Relaxed surfaces of Sr3Bi4O9 (P3)

Miller indices refer to the conventional cell with roughly a = 9.7 Å, c = 3.5 Å. A slab's termination, or an adsorbate's site, needn't be the most stable one. Unless it was free, the lattice is the bulk crystal's, which may come from another functional.

A (10-10) slab (16 Bi, 36 O and 12 Sr atoms), relaxed in r2SCAN+rVV10 with the first 32 atoms held:
64
Lattice="6.9533 0 0 0 9.5817 0 0 0 31.996" pbc="T T F"
O 1.697 3.123 12.359
O 5.173 3.123 12.359
Bi 1.606 1.092 12.93
Bi 5.083 1.092 12.93
O 1.697 5.86 13.395
O 5.173 5.86 13.395
O 3.457 8.165 13.699
O 6.934 8.165 13.699
Sr 3.425 4.147 14.006
Sr 6.902 4.147 14.006
O 3.457 1.708 14.203
O 6.934 1.708 14.203
Bi 1.606 7.371 14.869
Bi 5.083 7.371 14.869
O 0.164 5.641 15.998
O 3.641 5.641 15.998
O 3.457 9.291 16.657
O 6.934 9.291 16.657
Bi 1.606 1.119 16.76
Bi 5.083 1.119 16.76
Bi 1.253 4.791 17.619
Bi 4.729 4.791 17.619
O 0.164 2.962 17.693
O 3.641 2.962 17.693
O 1.697 0.598 18.805
O 5.173 0.598 18.805
Sr 3.425 8.241 18.868
Sr 6.902 8.241 18.868
O 0.164 5.77 19.166
O 3.641 5.77 19.166
Sr 3.425 1.984 19.983
Sr 6.902 1.984 19.983
O 3.474 4.736 8.198
O 6.913 4.768 8.178
Bi 5.197 5.978 8.433
Bi 1.744 5.983 8.502
Bi 6.293 0.283 8.793
O 5.19 1.884 9.348
Bi 2.873 0.078 9.5
O 0.993 1.141 9.85
O 5.435 8.411 10.048
O 1.967 7.911 10.147
Sr 6.896 3.414 10.43
O 1.705 5.22 10.396
O 5.202 5.415 10.408
Sr 3.513 3.351 10.468
O 3.365 0.911 11.293
Sr 0.007 6.955 11.602
Sr 3.486 6.788 11.722
O 1.759 7.968 20.646
O 5.27 7.851 20.692
Bi 1.754 5.807 21.117
O 1.424 3.374 21.156
Bi 5.179 5.794 21.256
O 5.541 0.929 21.865
O 1.806 0.834 22.031
O 3.943 3.243 22.22
Sr 0.139 8.638 22.268
O 0.057 6.234 22.447
Sr 3.611 8.821 22.393
O 3.586 6.405 22.513
Bi 2.032 2.619 23.041
Bi 5.297 2.245 23.449
O 3.726 1.168 24.13
